Relaxed structures: Fm-3m Xe(111) on Pmn21 Cu3PSe4(010)

6 cells of Xe(111) on 2 of Cu3PSe4(010), with [1-21] along [100]; the film is strained by +1.9% and −2.1% in the plane and +0.3% along its normal. The learned potential PET-MAD placed the film on the substrate, for up to three pairs of terminations. DFT then relaxed up to 6 Å on each side of the interface, with the rest of the substrate held and the rest of the film rigid, and the same atoms of each slab alone.

The interface (Cu48P16Se64Xe36), relaxed in r2SCAN+rVV10:
164
Lattice="0 7.6379 0 -12.713 0 0 0 0 60.48" pbc="T T F"
Se -7.018 2.011 7.338
Se -0.661 2.011 7.338
Se -7.027 5.642 7.345
Se -0.671 5.642 7.345
Se -10.398 3.816 8.238
Se -4.042 3.816 8.238
Cu -9.119 1.846 8.266
Cu -2.763 1.846 8.266
Cu -9.131 5.785 8.267
Cu -2.774 5.785 8.267
P -12.667 3.826 8.473
P -6.31 3.826 8.473
Cu -6.596 0.007 8.63
Cu -0.239 0.007 8.63
Se -10.415 -0.001 8.831
Se -4.058 -0.001 8.831
Cu -9.511 3.82 10.49
Cu -3.155 3.82 10.49
Se -7.106 3.821 10.61
Se -0.749 3.821 10.61
P -9.52 0.001 10.889
Se -7.252 0 10.924
P -3.164 0.001 10.889
Se -0.895 0 10.924
Cu -12.626 1.963 11.819
Cu -6.269 1.963 11.819
Cu -12.626 5.675 11.823
Cu -6.27 5.675 11.823
Se -10.257 1.857 11.912
Se -3.9 1.857 11.912
Se -10.257 5.781 11.912
Se -3.9 5.781 11.912
Se -7.079 1.962 14.07
Se -0.722 1.962 14.07
Se -7.079 5.676 14.07
Se -0.722 5.676 14.07
Cu -9.443 1.874 14.169
Cu -3.087 1.874 14.169
Cu -9.443 5.764 14.169
Cu -3.087 5.764 14.169
Se -10.425 3.819 15.115
Se -4.069 3.819 15.115
P -12.692 3.819 15.16
P -6.335 3.819 15.16
Cu -12.712 0 15.294
Cu -6.355 0 15.294
Se -10.313 0 15.353
Se -3.957 0 15.353
Cu -9.533 3.819 17.327
Se -7.135 3.819 17.268
Cu -3.177 3.819 17.327
Se -0.778 3.819 17.268
P -9.513 0 17.46
Se -7.247 0 17.506
P -3.157 0 17.46
Se -0.891 0 17.506
Cu -12.622 1.945 18.451
Cu -6.265 1.945 18.451
Cu -12.622 5.693 18.451
Cu -6.265 5.693 18.451
Se -10.257 1.857 18.551
Se -3.9 1.857 18.551
Se -10.257 5.781 18.551
Se -3.9 5.781 18.551
Se -7.079 1.962 20.709
Se -0.722 1.962 20.709
Se -7.079 5.676 20.709
Se -0.722 5.676 20.709
Cu -9.443 1.874 20.808
Cu -3.087 1.874 20.808
Cu -9.443 5.764 20.808
Cu -3.087 5.764 20.808
P -12.692 3.819 21.799
Se -10.425 3.819 21.754
P -6.335 3.819 21.799
Se -4.069 3.819 21.754
Cu -12.712 0 21.933
Cu -6.355 0 21.933
Se -10.313 0 21.992
Se -3.957 0 21.992
Se -7.135 3.819 23.907
Se -0.778 3.819 23.907
Cu -9.533 3.819 23.966
Cu -3.177 3.819 23.966
P -9.513 0 24.099
Se -7.247 0 24.145
P -3.157 0 24.099
Se -0.891 0 24.145
Cu -12.622 1.945 25.09
Cu -6.265 1.945 25.09
Cu -12.622 5.693 25.09
Cu -6.265 5.693 25.09
Se -10.257 1.857 25.19
Se -3.9 1.857 25.19
Se -10.257 5.781 25.19
Se -3.9 5.781 25.19
Cu -9.423 1.865 27.443
Se -7.056 1.909 27.367
Cu -3.071 1.867 27.445
Se -0.703 1.911 27.361
Se -7.055 5.731 27.368
Se -0.703 5.725 27.361
Cu -9.422 5.773 27.443
Cu -3.071 5.772 27.446
P -12.695 3.818 28.386
Se -10.414 3.819 28.351
P -6.34 3.82 28.388
Se -4.059 3.82 28.364
Se -10.289 0 28.623
Se -3.939 0.001 28.629
Cu -6.333 0.002 28.794
Cu -12.685 7.637 28.763
Se -7.212 3.823 30.472
Se -0.869 3.815 30.466
Cu -9.662 3.824 30.63
Cu -3.325 3.818 30.651
P -9.518 0.002 30.762
P -3.163 7.636 30.765
Se -7.242 0.009 31.029
Se -0.885 7.629 30.989
Cu -12.352 1.938 31.068
Cu -5.973 1.951 31.084
Cu -12.343 5.682 31.076
Cu -5.982 5.701 31.081
Se -10.203 1.843 31.88
Se -3.828 1.832 31.908
Se -10.197 5.802 31.889
Se -3.835 5.805 31.906
Xe -7.726 3.802 34.647
Xe -12.077 3.845 34.838
Xe -1.433 0.004 35.041
Xe -5.701 0.011 35.141
Xe -3.57 3.823 35.262
Xe -9.899 0.001 35.432
Xe -5.721 2.523 38.671
Xe -1.436 2.527 38.687
Xe -9.934 2.579 38.693
Xe -12.073 6.336 38.738
Xe -7.772 6.316 38.74
Xe -3.567 6.359 38.721
Xe -12.043 1.189 42.249
Xe -7.805 1.189 42.249
Xe -3.567 1.189 42.249
Xe -9.924 5.008 42.249
Xe -5.686 5.008 42.249
Xe -1.449 5.008 42.249
Xe -12.043 3.735 45.794
Xe -7.805 3.735 45.794
Xe -3.567 3.735 45.794
Xe -9.924 7.554 45.794
Xe -5.686 7.554 45.794
Xe -1.449 7.554 45.794
Xe -9.932 2.404 49.413
Xe -5.694 2.404 49.413
Xe -1.456 2.404 49.413
Xe -12.05 6.223 49.413
Xe -7.813 6.223 49.413
Xe -3.575 6.223 49.413
Xe -12.051 1.059 53.027
Xe -7.814 1.059 53.027
Xe -3.576 1.059 53.027
Xe -9.932 4.878 53.027
Xe -5.695 4.878 53.027
Xe -1.457 4.878 53.027

The strained slab of Fm-3m Xe(111) alone (Xe36), relaxed in r2SCAN+rVV10:
36
Lattice="0 7.6379 0 -12.713 0 0 0 0 32" pbc="T T F"
Xe -9.931 0.031 7.029
Xe -5.695 0.024 7.019
Xe -1.458 0.023 7.017
Xe -7.817 3.845 7.028
Xe -3.579 3.842 7.014
Xe -12.053 3.851 7.016
Xe -9.933 2.531 10.62
Xe -5.691 2.524 10.615
Xe -1.454 2.525 10.612
Xe -12.049 6.347 10.619
Xe -7.81 6.345 10.621
Xe -3.573 6.34 10.618
Xe -12.043 1.149 14.207
Xe -7.806 1.149 14.207
Xe -3.568 1.149 14.207
Xe -9.925 4.968 14.207
Xe -5.687 4.968 14.207
Xe -1.449 4.968 14.207
Xe -12.043 3.695 17.753
Xe -7.806 3.695 17.753
Xe -3.568 3.695 17.753
Xe -9.925 7.514 17.753
Xe -5.687 7.514 17.753
Xe -1.449 7.514 17.753
Xe -9.932 2.364 21.372
Xe -5.694 2.364 21.372
Xe -1.457 2.364 21.372
Xe -12.051 6.183 21.372
Xe -7.813 6.183 21.372
Xe -3.576 6.183 21.372
Xe -12.052 1.02 24.986
Xe -7.814 1.02 24.986
Xe -3.576 1.02 24.986
Xe -9.933 4.838 24.986
Xe -5.695 4.838 24.986
Xe -1.458 4.838 24.986
